Relaxed point defects in CuInSeS (I212121)

Each is one defect in a periodic cell, named by the atoms that it adds and removes. Nearby atoms may have rearranged, and its site needn't be the most stable one. Unless it was free, the lattice is the bulk crystal's, which may come from another functional.

One S vacancy (Cu12In12S11Se12, charge -2), relaxed in r2SCAN:
47
Lattice="-2.8268 -8.4944 -5.7057 2.8268 -8.4944 5.7057 -11.3071 0 0" pbc="T T T"
Se -10.104 -8.451 -5.454
Cu -3.072 -6.697 -4.383
In -5.647 -9.912 -4.24
Cu -8.567 -7.128 -4.156
In -12.081 -9.862 -3.594
S -4.122 -11.379 -2.881
S -9.814 -11.294 -2.895
S -7.2 -8.488 -2.869
S -9.636 -5.579 -2.869
S -4.121 -5.605 -2.778
In -11.642 -7.172 -1.943
Cu -2.639 -10.158 -1.688
Cu -8.575 -9.879 -1.604
Cu -8.362 -4.239 -1.591
In -5.672 -12.769 -1.467
In -11.202 -12.743 -1.484
Cu -2.749 -4.219 -1.519
In -5.641 -7.135 -1.44
Se -7.061 -11.081 -0.052
Se -4.059 -8.74 -0.138
Se -9.989 -8.593 -0.072
Se -1.361 -16.817 -0.015
Se -4.24 -14.376 0.011
Se -9.794 -14.34 -0.001
Se -6.994 -5.48 0.026
Se -1.364 -5.458 0.023
Se -9.79 -3.035 -0.048
Se -4.252 -3.002 0.008
Se -1.329 -11.167 0.053
In -8.53 -7.11 1.393
In -2.764 -7.057 1.425
In -8.37 -12.719 1.506
In -2.841 -12.728 1.469
Cu -5.585 -9.88 1.501
Cu 0.079 -4.232 1.517
Cu 0.067 -9.819 1.617
Cu -5.621 -4.231 1.662
S -4.327 -11.26 2.837
S 1.316 -11.306 2.85
S -6.905 -8.483 2.799
S -1.325 -8.505 2.914
S -4.371 -5.74 2.88
S 1.319 -5.654 2.867
Cu 0.01 -7.072 4.108
In -8.365 -9.963 4.237
Cu -5.522 -7.249 4.17
In -2.954 -9.816 4.396

One S vacancy (Cu12In12S11Se12, charge -1, atomic moments summing to 0.7 μB), relaxed in r2SCAN:
47
Lattice="-2.8268 -8.4944 -5.7057 2.8268 -8.4944 5.7057 -11.3071 0 0" pbc="T T T"
Se -10.062 -8.395 -5.484
Cu -3.141 -6.67 -4.447
In -5.651 -9.901 -4.245
Cu -8.543 -7.084 -4.12
In -11.905 -9.736 -3.648
S -4.083 -11.371 -2.927
S -9.824 -11.289 -2.884
S -7.207 -8.495 -2.858
S -9.715 -5.607 -2.824
S -4.132 -5.591 -2.803
In -11.483 -7.274 -1.776
Cu -2.669 -10.097 -1.702
Cu -8.555 -9.903 -1.594
Cu -8.431 -4.217 -1.569
In -11.225 -12.755 -1.488
In -5.634 -12.758 -1.48
In -5.653 -7.114 -1.457
Cu -2.772 -4.213 -1.523
Se -4.092 -8.731 -0.143
Se -1.361 -5.523 -0.051
Se -1.383 -16.828 -0.04
Se -9.804 -14.357 -0.006
Se -4.24 -14.37 0.015
Se -7.045 -11.111 -0.05
Se -1.338 -11.131 0.007
Se -9.932 -8.655 0.001
Se -7.017 -5.467 0.015
Se -9.792 -2.996 0.037
Se -4.247 -3.02 0.022
In -2.841 -12.705 1.443
In -8.493 -7.098 1.426
In -2.779 -7.082 1.428
In -8.405 -12.72 1.493
Cu -5.587 -9.894 1.5
Cu 0.054 -4.292 1.483
Cu 0.022 -9.845 1.644
Cu -5.647 -4.235 1.654
S -4.351 -11.285 2.841
S -6.891 -8.498 2.807
S 1.315 -11.306 2.862
S -1.343 -8.512 2.926
S -4.35 -5.708 2.857
S 1.306 -5.667 2.859
Cu -5.528 -7.217 4.137
Cu 0.003 -7.08 4.108
In -8.362 -9.965 4.248
In -2.952 -9.856 4.393

One Se vacancy (Cu12In12S12Se11, charge +2), loosely relaxed in r2SCAN:
47
Lattice="-2.8268 -8.4944 -5.7057 2.8268 -8.4944 5.7057 -11.3071 0 0" pbc="T T T"
In -11.286 -9.827 -4.366
In -5.622 -9.89 -4.248
Cu -8.406 -7.101 -4.125
Cu -3.105 -7.333 -3.754
S -9.797 -11.292 -2.924
S -4.087 -11.33 -2.85
S -7.182 -8.514 -2.849
S -1.502 -8.543 -2.827
S -9.722 -5.778 -2.834
S -4.099 -5.619 -2.78
In -11.744 -12.382 -1.873
Cu -8.57 -9.857 -1.662
Cu -8.503 -4.27 -1.618
In -5.632 -12.781 -1.496
Cu -2.744 -10.003 -1.538
Cu -2.796 -4.204 -1.543
In -11.346 -7.091 -1.408
In -5.643 -7.11 -1.435
Se -7.135 -11.137 -0.128
Se -7.073 -16.667 -0.047
Se -1.404 -16.667 0.041
Se -4.24 -14.352 -0.004
Se -9.889 -8.701 -0.004
Se -4.237 -8.748 -0.005
Se -7.058 -5.447 -0.02
Se -1.418 -5.445 0.015
Se -9.887 -3.036 -0.005
Se -4.238 -2.98 -0.003
Se -1.34 -11.139 0.125
In -8.44 -7.092 1.403
In -2.833 -7.11 1.428
In -2.846 -12.783 1.487
Cu -5.723 -10.002 1.533
Cu -5.681 -4.205 1.536
Cu 0.033 -4.263 1.609
Cu 0.098 -9.855 1.654
In -8.045 -12.387 1.861
S -4.387 -11.333 2.845
S -6.974 -8.547 2.818
S -1.292 -8.513 2.841
S 1.243 -5.777 2.828
S -4.38 -5.621 2.775
S 1.321 -11.293 2.915
Cu -5.375 -7.338 3.748
Cu -0.072 -7.1 4.12
In -2.852 -9.89 4.239
In -8.498 -9.831 4.358

One Se vacancy (Cu12In12S12Se11, charge -2), loosely relaxed in r2SCAN:
47
Lattice="-2.8268 -8.4944 -5.7057 2.8268 -8.4944 5.7057 -11.3071 0 0" pbc="T T T"
In -5.568 -9.792 -4.251
In -11.292 -9.889 -4.209
Cu -8.519 -7.066 -4.11
Cu -2.695 -6.926 -3.929
S -9.742 -11.241 -2.874
S -4.126 -11.294 -2.827
S -7.182 -8.47 -2.846
S -1.507 -8.475 -2.775
S -9.754 -5.634 -2.832
S -4.133 -5.584 -2.798
Cu -8.379 -9.965 -1.556
Cu -8.459 -4.216 -1.606
Cu -2.827 -4.127 -1.564
Cu -2.698 -10.023 -1.523
In -10.65 -13.386 -1.435
In -5.723 -12.657 -1.381
In -5.646 -7.07 -1.434
In -11.22 -7.038 -1.429
Se -7.232 -16.626 -0.064
Se -1.179 -11.347 -0.136
Se -4.238 -14.326 -0.004
Se -4.242 -8.754 0.001
Se -9.894 -8.72 0
Se -7.043 -5.429 0.011
Se -1.435 -5.432 -0.02
Se -9.893 -2.976 -0.002
Se -4.237 -2.866 -0.003
Se -1.242 -16.624 0.056
Se -7.302 -11.351 0.125
In -9.132 -13.387 1.43
In -2.751 -12.656 1.37
In -2.829 -7.071 1.427
In -8.563 -7.038 1.424
Cu -5.786 -10.03 1.518
Cu -0.101 -9.972 1.553
Cu -0.019 -4.221 1.599
Cu -5.648 -4.127 1.557
S -4.349 -11.293 2.819
S -6.97 -8.477 2.768
S -1.293 -8.47 2.839
S -4.341 -5.584 2.789
S 1.281 -5.633 2.824
S 1.268 -11.241 2.868
Cu -5.771 -6.935 3.918
Cu 0.046 -7.064 4.101
In -8.49 -9.89 4.204
In -2.905 -9.793 4.246

One Se vacancy (Cu12In12S12Se11, charge +1, atomic moments summing to 0.7 μB), relaxed in r2SCAN:
47
Lattice="-2.8268 -8.4944 -5.7057 2.8268 -8.4944 5.7057 -11.3071 0 0" pbc="T T T"
In -11.246 -9.811 -4.377
In -5.619 -9.914 -4.226
Cu -8.391 -7.142 -4.166
Cu -3.099 -7.353 -3.717
S -9.786 -11.298 -2.975
S -4.063 -11.351 -2.854
S -7.175 -8.512 -2.858
S -9.743 -5.857 -2.88
S -1.484 -8.55 -2.818
S -4.099 -5.63 -2.758
In -11.991 -12.159 -2.075
Cu -8.613 -9.851 -1.713
Cu -8.598 -4.289 -1.655
In -5.649 -12.77 -1.503
Cu -2.707 -10.031 -1.524
Cu -2.796 -4.223 -1.513
In -11.327 -7.092 -1.404
In -5.657 -7.109 -1.425
Se -7.151 -11.132 -0.2
Se -7.066 -16.667 -0.09
Se -4.24 -14.333 -0.001
Se -4.236 -8.755 -0.005
Se -9.892 -8.723 -0.002
Se -7.093 -5.44 -0.046
Se -1.383 -5.439 0.036
Se -9.894 -3.001 -0.002
Se -4.24 -2.976 -0.004
Se -1.407 -16.666 0.084
Se -1.324 -11.131 0.194
In -8.455 -7.09 1.397
In -2.819 -7.111 1.418
In -2.825 -12.771 1.497
Cu -5.759 -10.036 1.512
Cu -5.681 -4.226 1.507
Cu 0.135 -9.853 1.708
Cu 0.117 -4.293 1.65
In -7.799 -12.166 2.062
S -4.412 -11.355 2.849
S -6.988 -8.557 2.804
S -4.378 -5.633 2.754
S -1.299 -8.51 2.854
S 1.268 -5.858 2.875
S 1.313 -11.298 2.969
Cu -5.378 -7.358 3.709
In -2.859 -9.913 4.217
Cu -0.086 -7.139 4.163
In -8.533 -9.809 4.369

One Se vacancy (Cu12In12S12Se11, charge -1, atomic moments summing to 0.7 μB), relaxed in r2SCAN:
47
Lattice="-2.8268 -8.4944 -5.7057 2.8268 -8.4944 5.7057 -11.3071 0 0" pbc="T T T"
In -5.623 -9.842 -4.254
In -11.294 -9.961 -4.195
Cu -8.485 -7.01 -4.068
Cu -3.032 -7.251 -3.891
S -7.182 -8.456 -2.855
S -9.81 -5.596 -2.886
S -9.751 -11.308 -2.817
S -4.124 -11.286 -2.842
S -1.499 -8.469 -2.824
S -4.11 -5.602 -2.832
Cu -8.423 -9.914 -1.585
Cu -2.76 -9.937 -1.572
Cu -8.481 -4.224 -1.641
Cu -2.794 -4.175 -1.574
In -11.247 -7.016 -1.456
In -5.682 -12.673 -1.414
In -5.645 -7.064 -1.446
In -10.902 -13.103 -1.194
Se -1.305 -11.198 -0.071
Se -7.117 -16.724 0.034
Se -1.355 -16.726 -0.039
Se -4.237 -14.325 -0.003
Se -9.891 -8.672 -0.001
Se -4.24 -8.716 -0.003
Se -7.065 -5.43 -0.023
Se -1.413 -5.431 0.013
Se -9.89 -3.018 -0.004
Se -4.238 -2.95 -0.003
Se -7.175 -11.205 0.062
In -8.886 -13.111 1.188
In -2.794 -12.67 1.404
In -2.831 -7.065 1.44
In -8.533 -7.016 1.452
Cu -5.718 -9.948 1.56
Cu -0.052 -9.915 1.58
Cu -5.684 -4.176 1.563
Cu 0.004 -4.223 1.628
S -4.35 -11.286 2.835
S 1.277 -11.309 2.81
S -6.971 -8.472 2.816
S -4.371 -5.604 2.825
S -1.29 -8.455 2.851
S 1.334 -5.593 2.877
Cu -5.45 -7.249 3.893
Cu 0.014 -7.009 4.064
In -8.486 -9.961 4.187
In -2.852 -9.842 4.247

One Cu vacancy (Cu11In12S12Se12, charge -1), relaxed in r2SCAN:
47
Lattice="-2.8268 -8.4944 -5.7057 2.8268 -8.4944 5.7057 -11.3071 0 0" pbc="T T T"
In -5.62 -9.851 -4.295
In -11.324 -9.906 -4.234
Cu -8.493 -7.086 -4.117
S -9.768 -11.326 -2.856
S -4.118 -11.306 -2.867
S -7.187 -8.487 -2.855
S -1.518 -8.5 -2.876
S -9.771 -5.656 -2.854
S -4.133 -5.63 -2.852
Cu -8.471 -9.917 -1.599
Cu -2.789 -9.903 -1.622
Cu -8.472 -4.25 -1.598
Cu -2.834 -4.249 -1.601
In -5.642 -12.737 -1.476
In -11.319 -7.117 -1.493
In -5.633 -7.039 -1.486
In -11.277 -12.766 -1.44
Se -7.079 -16.789 -0.016
Se -1.336 -16.744 0.03
Se -9.965 -14.395 0.039
Se -4.242 -14.359 -0.012
Se -7.069 -11.141 -0.002
Se -1.415 -11.13 -0.01
Se -9.886 -8.692 0
Se -4.252 -8.695 -0.019
Se -7.067 -5.459 0.003
Se -1.402 -5.475 -0.012
Se -9.899 -3.031 -0.01
Se -4.228 -3.017 0.014
In -8.511 -12.788 1.414
In -2.829 -7.088 1.441
In -2.816 -12.756 1.467
In -8.485 -7.072 1.46
Cu -5.667 -9.911 1.588
Cu -0.008 -9.92 1.589
Cu -5.653 -4.251 1.593
Cu -0.007 -4.252 1.594
S -4.369 -11.32 2.843
S 1.296 -11.331 2.839
S -6.943 -8.485 2.85
S -4.367 -5.669 2.848
S -1.289 -8.495 2.853
S 1.28 -5.664 2.859
Cu 0.048 -7.147 4.144
Cu -5.707 -7.021 4.143
In -8.51 -9.894 4.254
In -2.828 -9.918 4.253

One In vacancy (Cu12In11S12Se12, charge -3), loosely relaxed in r2SCAN:
47
Lattice="-2.8268 -8.4944 -5.7057 2.8268 -8.4944 5.7057 -11.3071 0 0" pbc="T T T"
In -11.31 -9.867 -4.256
In -5.66 -9.951 -4.248
Cu -8.473 -7.085 -4.119
Cu -2.84 -7.081 -4.087
S -9.782 -11.302 -2.854
S -7.152 -8.478 -2.85
S -4.125 -11.335 -2.838
S -1.541 -8.496 -2.829
S -9.779 -5.682 -2.846
S -4.134 -5.648 -2.844
In -5.754 -12.837 -1.57
Cu -8.438 -9.915 -1.592
Cu -8.482 -4.251 -1.593
In -11.319 -12.75 -1.469
Cu -2.957 -9.84 -1.529
Cu -2.734 -4.319 -1.539
In -5.528 -7.181 -1.345
In -11.417 -6.974 -1.346
Se -7.058 -16.785 -0.025
Se -1.41 -16.802 0.005
Se -9.899 -14.357 0.008
Se -4.241 -14.347 -0.025
Se -7.005 -11.116 0.013
Se -1.424 -11.127 -0.018
Se -9.895 -8.689 -0.031
Se -7.059 -5.475 -0.021
Se -9.911 -3.038 0.026
Se -4.267 -3.02 -0.022
Se -4.07 -8.543 0.146
Se -1.57 -5.588 0.117
In -8.445 -12.738 1.441
In -8.479 -7.088 1.435
In -2.856 -12.742 1.462
Cu -5.531 -9.828 1.534
Cu -0.121 -4.334 1.538
Cu -0.011 -9.91 1.635
Cu -5.665 -4.27 1.638
S -1.304 -8.441 2.737
S 1.302 -11.347 2.841
S -4.347 -5.698 2.759
S 1.28 -5.673 2.839
S -4.349 -11.305 2.881
S -6.931 -8.488 2.852
In -2.696 -9.802 4.142
Cu -0.021 -7.154 4.058
Cu -5.613 -7.011 4.06
In -8.474 -9.92 4.233

One In vacancy (Cu12In11S12Se12, charge -2, atomic moments summing to 0.9 μB), loosely relaxed in r2SCAN:
47
Lattice="-2.8268 -8.4944 -5.7057 2.8268 -8.4944 5.7057 -11.3071 0 0" pbc="T T T"
In -11.318 -9.882 -4.255
In -5.658 -9.94 -4.249
Cu -8.489 -7.09 -4.115
Cu -2.83 -7.082 -4.111
S -9.783 -11.302 -2.855
S -4.12 -5.655 -2.855
S -4.123 -11.337 -2.836
S -7.154 -8.477 -2.843
S -1.561 -8.507 -2.836
S -9.785 -5.693 -2.825
In -5.751 -12.837 -1.56
Cu -8.447 -9.911 -1.59
Cu -8.481 -4.252 -1.594
In -11.321 -12.738 -1.461
Cu -2.963 -9.844 -1.512
Cu -2.733 -4.317 -1.535
In -5.529 -7.173 -1.355
In -11.425 -7.011 -1.35
Se -7.071 -16.789 -0.027
Se -1.408 -16.799 -0.009
Se -4.253 -14.364 -0.021
Se -9.89 -14.349 0
Se -7.008 -11.109 0.013
Se -1.414 -11.123 0.003
Se -9.9 -8.699 -0.015
Se -7.047 -5.469 -0.023
Se -9.921 -3.052 0.011
Se -4.268 -3.01 -0.02
Se -4.053 -8.528 0.148
Se -1.571 -5.571 0.114
In -8.435 -12.748 1.447
In -8.474 -7.077 1.424
In -2.853 -12.754 1.453
Cu -5.524 -9.84 1.523
Cu -0.104 -4.324 1.531
Cu -5.651 -4.256 1.64
Cu -0.001 -9.897 1.674
S -1.318 -8.43 2.74
S -6.916 -8.484 2.834
S -4.355 -5.691 2.763
S 1.288 -5.672 2.843
S 1.302 -11.36 2.85
S -4.351 -11.311 2.872
Cu -0.027 -7.146 4.049
In -2.708 -9.804 4.142
Cu -5.621 -7.011 4.06
In -8.471 -9.912 4.225

One interstitial S atom (Cu12In12S13Se12, charge -2), loosely relaxed in r2SCAN:
49
Lattice="-2.8268 -8.4944 -5.7057 2.8268 -8.4944 5.7057 -11.3071 0 0" pbc="T T T"
Se -4.335 -8.464 -5.639
Se -10.06 -8.454 -5.322
In -5.729 -10.37 -4.268
Cu -8.411 -7.156 -4.126
Cu -2.996 -7.174 -4.083
In -11.508 -10.003 -4.018
S -7.131 -8.642 -2.947
S -9.645 -5.615 -2.917
S -4.165 -5.647 -2.857
S -9.841 -11.421 -2.838
S -3.869 -11.285 -2.719
S -1.619 -8.403 -2.738
Cu -8.418 -10.035 -1.683
Cu -8.422 -4.159 -1.653
Cu -2.901 -4.092 -1.702
In -5.572 -12.908 -1.563
In -5.673 -7.169 -1.56
In -11.231 -6.994 -1.545
In -11.334 -12.837 -1.427
Cu -2.757 -9.852 -1.419
Se -4.484 -2.628 -0.571
Se -9.784 -8.668 -0.185
Se -1.344 -5.303 -0.198
Se -7.015 -11.23 -0.107
Se -7.078 -5.5 -0.101
Se -4.145 -14.387 0.043
Se -1.34 -11.145 0.047
Se -4.247 -8.597 0.033
Se -9.876 -3.042 -0.02
Se -9.995 -14.423 0.099
Cu -5.858 -3.838 1.122
In -2.802 -6.798 1.326
In -8.412 -12.792 1.377
Cu 0.211 -9.894 1.45
In -8.479 -7.089 1.41
In -2.876 -12.659 1.517
Cu -5.754 -9.895 1.482
Cu 0.022 -4.238 1.595
S -3.832 -4.253 1.962
S -1.043 -8.361 2.485
S -9.94 -11.342 2.731
S -4.41 -11.166 2.798
S -7.035 -8.561 2.835
S 1.293 -5.707 2.828
S -3.924 -6.924 3.51
In -2.972 -9.27 3.912
Cu 0.036 -7.181 4.11
In -8.538 -9.951 4.267
Cu -5.918 -7.398 4.434

One interstitial Se atom (Cu12In12S12Se13, charge -2), loosely relaxed in r2SCAN:
49
Lattice="-2.8268 -8.4944 -5.7057 2.8268 -8.4944 5.7057 -11.3071 0 0" pbc="T T T"
Se -10.098 -8.36 -5.438
In -5.717 -10.151 -4.357
Cu -8.442 -7.134 -4.181
In -11.276 -10.076 -4.028
Cu -2.933 -7.194 -3.987
S -7.16 -8.569 -2.942
S -9.57 -5.579 -2.901
S -3.834 -11.16 -2.812
S -1.481 -8.467 -2.766
S -4.16 -5.655 -2.825
S -9.76 -11.597 -2.716
Cu -2.895 -4.03 -1.76
Cu -8.394 -10.056 -1.684
In -5.464 -12.796 -1.639
In -11.164 -6.987 -1.582
In -5.711 -7.132 -1.499
Cu -8.348 -4.185 -1.545
Cu -2.718 -9.814 -1.444
In -11.416 -12.8 -1.321
Se -4.383 -2.475 -0.673
Se -1.275 -5.256 -0.286
Se -9.763 -8.658 -0.177
Se -6.924 -11.173 -0.117
Se -1.429 -16.828 0.031
Se -4.168 -14.348 0.005
Se -4.214 -8.587 0.009
Se -9.815 -3.023 0.003
Se -1.4 -11.102 0.112
Se -6.955 -5.463 0.1
Se -10.004 -14.346 0.203
In -2.762 -6.745 1.226
In -8.324 -12.713 1.391
In -8.496 -7.065 1.437
Cu -5.7 -9.842 1.521
Cu 0.16 -9.806 1.461
In -2.89 -12.678 1.552
Cu 0.037 -4.187 1.571
Se -3.802 -4.141 1.812
Cu -5.809 -5.2 2.431
S -1.097 -8.237 2.485
S -9.922 -11.277 2.687
S -4.416 -11.185 2.828
S -7.081 -8.578 2.84
S 1.288 -5.648 2.838
S -4.1 -6.812 3.344
In -3.02 -9.229 3.856
Cu 0.031 -7.109 4.104
In -8.532 -9.973 4.301
Cu -6.052 -7.166 4.334

One interstitial Cu atom (Cu13In12S12Se12, charge +1), relaxed in r2SCAN:
49
Lattice="-2.8268 -8.4944 -5.7057 2.8268 -8.4944 5.7057 -11.3071 0 0" pbc="T T T"
In -5.703 -9.931 -4.258
In -11.293 -9.905 -4.231
Cu -8.498 -7.08 -4.114
Cu -2.837 -7.075 -4.111
S -9.756 -11.361 -2.862
S -7.233 -8.508 -2.865
S -1.541 -8.475 -2.856
S -9.765 -5.645 -2.86
S -4.118 -5.635 -2.873
S -4.141 -11.303 -2.847
Cu -2.766 -9.959 -1.66
Cu -8.565 -4.127 -1.684
Cu -8.482 -9.946 -1.605
In -5.667 -7.075 -1.564
Cu -2.849 -4.236 -1.596
In -11.311 -7.055 -1.474
In -11.313 -12.721 -1.432
In -5.622 -12.666 -1.36
Se -7.088 -16.767 0.004
Se -1.435 -16.789 0.035
Se -4.244 -14.355 0.024
Se -9.902 -14.349 0.008
Se -7.074 -11.057 0.045
Se -1.438 -11.101 0.005
Se -9.941 -8.726 -0.038
Se -4.21 -8.608 0.016
Se -7.132 -5.515 -0.005
Se -1.393 -5.413 -0.02
Se -4.278 -3.072 0.01
Se -9.882 -3.045 0.038
Cu -5.701 -7.022 1.435
In -8.487 -12.727 1.456
In -2.852 -12.712 1.462
In -8.668 -7.091 1.475
In -2.667 -7.052 1.491
Cu -0.01 -9.924 1.596
Cu -5.669 -9.774 1.61
Cu -5.672 -4.368 1.6
Cu -0.027 -4.232 1.619
S -4.382 -11.259 2.838
S 1.27 -11.328 2.855
S -7.045 -8.458 2.894
S -1.25 -8.523 2.902
S -4.279 -5.661 2.894
S 1.234 -5.624 2.901
Cu -5.656 -7.063 4.087
Cu 0.004 -7.083 4.153
In -8.538 -9.967 4.327
In -2.84 -9.908 4.286

One interstitial In atom (Cu12In13S12Se12, charge +3), loosely relaxed in r2SCAN:
49
Lattice="-2.8268 -8.4944 -5.7057 2.8268 -8.4944 5.7057 -11.3071 0 0" pbc="T T T"
Se -4.211 -8.523 -5.681
In -11.295 -9.903 -4.242
Cu -8.52 -7.024 -4.154
Cu -2.875 -7.133 -4.135
In -5.948 -9.71 -3.903
S -1.537 -8.501 -2.888
S -9.786 -5.634 -2.868
S -4.072 -5.625 -2.876
S -9.753 -11.276 -2.822
S -4.146 -11.278 -2.813
S -7.349 -8.251 -2.634
Cu -8.436 -4.254 -1.697
Cu -2.769 -9.906 -1.608
Cu -2.781 -4.245 -1.607
Cu -8.484 -9.901 -1.517
In -11.216 -7.176 -1.542
In -5.618 -12.819 -1.36
In -11.281 -12.7 -1.429
In -5.595 -6.915 -1.347
Se -9.883 -2.967 -0.157
Se -4.214 -8.683 -0.068
Se -7.062 -16.793 -0.003
Se -9.951 -14.401 -0.009
Se -4.154 -14.415 0.035
Se -7.054 -11.143 0.006
Se -1.399 -11.087 0
Se -1.413 -5.66 0.006
Se -7.053 -5.272 0.009
Se -9.887 -8.692 0.068
Se -4.214 -2.987 0.138
In -1.322 -2.873 0.067
In -8.5 -6.93 1.346
In -8.495 -12.804 1.388
In -2.808 -12.704 1.441
Cu -5.619 -9.897 1.514
Cu -0.025 -9.91 1.609
In -2.895 -7.188 1.57
Cu -5.656 -4.244 1.701
Cu -0.129 -4.471 1.758
S -6.747 -8.251 2.632
S -4.356 -11.283 2.817
S 1.357 -11.26 2.829
S -1.265 -8.52 2.906
S 1.314 -5.7 2.945
S -4.325 -5.635 2.885
In -8.172 -9.708 3.867
Cu 0.079 -7.194 4.186
Cu -5.608 -7.016 4.166
In -2.828 -9.92 4.254

One interstitial In atom (Cu12In13S12Se12, charge +1), loosely relaxed in r2SCAN:
49
Lattice="-2.8268 -8.4944 -5.7057 2.8268 -8.4944 5.7057 -11.3071 0 0" pbc="T T T"
In -5.762 -9.789 -4.299
In -11.342 -9.949 -4.215
Cu -2.786 -7.061 -4.118
Cu -8.613 -7.197 -3.974
S -9.673 -11.235 -2.861
S -1.546 -8.492 -2.868
S -4.06 -5.638 -2.905
S -4.237 -11.143 -2.845
S -7.198 -8.464 -2.776
S -9.8 -5.692 -2.785
Cu -2.864 -4.166 -1.656
Cu -2.832 -9.862 -1.616
Cu -8.464 -4.322 -1.596
In -5.758 -12.761 -1.476
Cu -8.462 -9.875 -1.516
In -5.558 -7.057 -1.505
In -11.069 -12.638 -1.359
In -11.312 -7.122 -1.449
Se -1.444 -11.149 -0.072
Se -6.975 -5.454 -0.075
Se -1.525 -5.496 -0.131
Se -9.894 -3.007 -0.08
Se -7.095 -16.838 0.029
Se -1.396 -16.731 -0.009
Se -7.072 -11.122 0.025
Se -4.23 -8.7 -0.002
Se -4.236 -3.05 0.025
Se -9.812 -14.37 0.061
Se -9.925 -8.704 0.053
Se -4.447 -14.357 0.217
Cu -0.543 -3.632 1.052
In -8.244 -7.206 1.325
In -2.802 -12.767 1.436
In -8.439 -12.748 1.516
In -2.917 -7.077 1.516
Cu -5.596 -9.974 1.565
Cu -0.062 -9.996 1.564
Cu -5.68 -4.241 1.589
S -9.413 -5.533 2.696
S -4.39 -11.415 2.826
S 1.292 -11.301 2.829
S -6.835 -8.564 2.845
S -1.406 -8.686 2.865
S -4.497 -5.677 2.875
In -0.54 -5.625 2.866
In -8.49 -9.863 4.187
Cu -5.66 -7.132 4.151
In -2.952 -10.051 4.304
Cu -0.575 -7.595 4.646

One interstitial In atom (Cu12In13S12Se12, charge +2, atomic moments summing to 0.8 μB), loosely relaxed in r2SCAN:
49
Lattice="-2.8268 -8.4944 -5.7057 2.8268 -8.4944 5.7057 -11.3071 0 0" pbc="T T T"
In -11.275 -9.899 -4.251
In -5.837 -9.723 -4.063
Cu -8.506 -7.056 -4.128
Cu -2.838 -7.084 -4.116
S -1.527 -8.502 -2.891
S -9.771 -5.65 -2.865
S -4.094 -5.627 -2.874
S -9.756 -11.282 -2.822
S -4.156 -11.287 -2.749
S -7.278 -8.339 -2.706
Cu -8.42 -4.255 -1.698
Cu -2.759 -9.904 -1.598
Cu -2.84 -4.25 -1.607
Cu -8.473 -9.902 -1.545
In -11.207 -7.189 -1.537
In -5.645 -12.792 -1.357
In -11.271 -12.703 -1.425
In -5.603 -6.968 -1.385
Se -9.798 -2.945 -0.168
Se -4.225 -8.697 -0.057
Se -7.057 -16.77 -0.004
Se -1.379 -16.795 0.018
Se -9.909 -14.368 0.002
Se -4.191 -14.392 0.037
Se -7.067 -11.124 0.009
Se -1.384 -11.09 0.007
Se -1.405 -5.713 0.016
Se -7.05 -5.328 -0.012
Se -9.878 -8.713 0.06
Se -4.304 -2.994 0.104
In -1.293 -2.978 0.052
In -8.477 -12.77 1.421
In -2.811 -12.707 1.43
In -8.489 -6.968 1.354
Cu -5.638 -9.896 1.526
Cu -0.024 -9.909 1.633
In -2.908 -7.192 1.566
Cu -5.683 -4.252 1.681
Cu -0.149 -4.462 1.834
S -6.786 -8.294 2.68
S -4.357 -11.286 2.796
S 1.358 -11.268 2.829
S -1.28 -8.511 2.91
S 1.338 -5.696 2.932
S -4.335 -5.63 2.877
In -8.263 -9.651 4.01
In -2.856 -9.916 4.249
Cu 0.037 -7.129 4.161
Cu -5.607 -7.017 4.152

S in place of one Cu atom (Cu11In12S13Se12, charge +1), loosely relaxed in r2SCAN:
48
Lattice="-2.8268 -8.4944 -5.7057 2.8268 -8.4944 5.7057 -11.3071 0 0" pbc="T T T"
In -11.282 -9.983 -4.315
In -5.584 -9.849 -4.286
Cu -8.487 -7.086 -4.115
S -2.622 -6.396 -3.638
S -9.762 -11.341 -2.852
S -4.13 -11.345 -2.864
S -7.197 -8.504 -2.878
S -9.785 -5.687 -2.869
S -1.439 -8.696 -2.76
S -4.168 -5.348 -2.626
Cu -2.805 -10.024 -1.56
Cu -8.478 -9.913 -1.603
Cu -8.491 -4.284 -1.613
In -5.67 -12.755 -1.478
In -11.362 -12.748 -1.534
In -11.332 -7.084 -1.466
In -5.695 -7.153 -1.438
Cu -2.789 -3.991 -1.382
Se -1.391 -16.795 -0.09
Se -9.83 -14.387 -0.145
Se -7.073 -16.794 -0.01
Se -4.252 -14.408 -0.042
Se -7.097 -11.158 -0.019
Se -1.37 -11.156 0.026
Se -9.887 -8.696 -0.021
Se -4.234 -8.739 -0.025
Se -7.053 -5.459 -0.027
Se -1.43 -5.451 0.007
Se -9.902 -3.08 -0.035
Se -4.312 -2.95 0.11
In -2.941 -12.7 1.364
In -8.479 -7.094 1.43
In -2.846 -7.093 1.425
In -8.503 -12.773 1.469
Cu -5.67 -9.974 1.542
Cu 0.026 -9.888 1.581
Cu -5.707 -4.292 1.607
Cu -0.013 -4.253 1.586
S 1.283 -11.319 2.829
S -6.947 -8.549 2.797
S -1.307 -8.505 2.808
S -4.402 -5.681 2.84
S 1.265 -5.687 2.806
S -4.391 -11.329 2.852
Cu -5.611 -7.191 4.008
Cu 0.018 -7.15 4.06
In -8.49 -9.938 4.235
In -2.822 -9.904 4.223
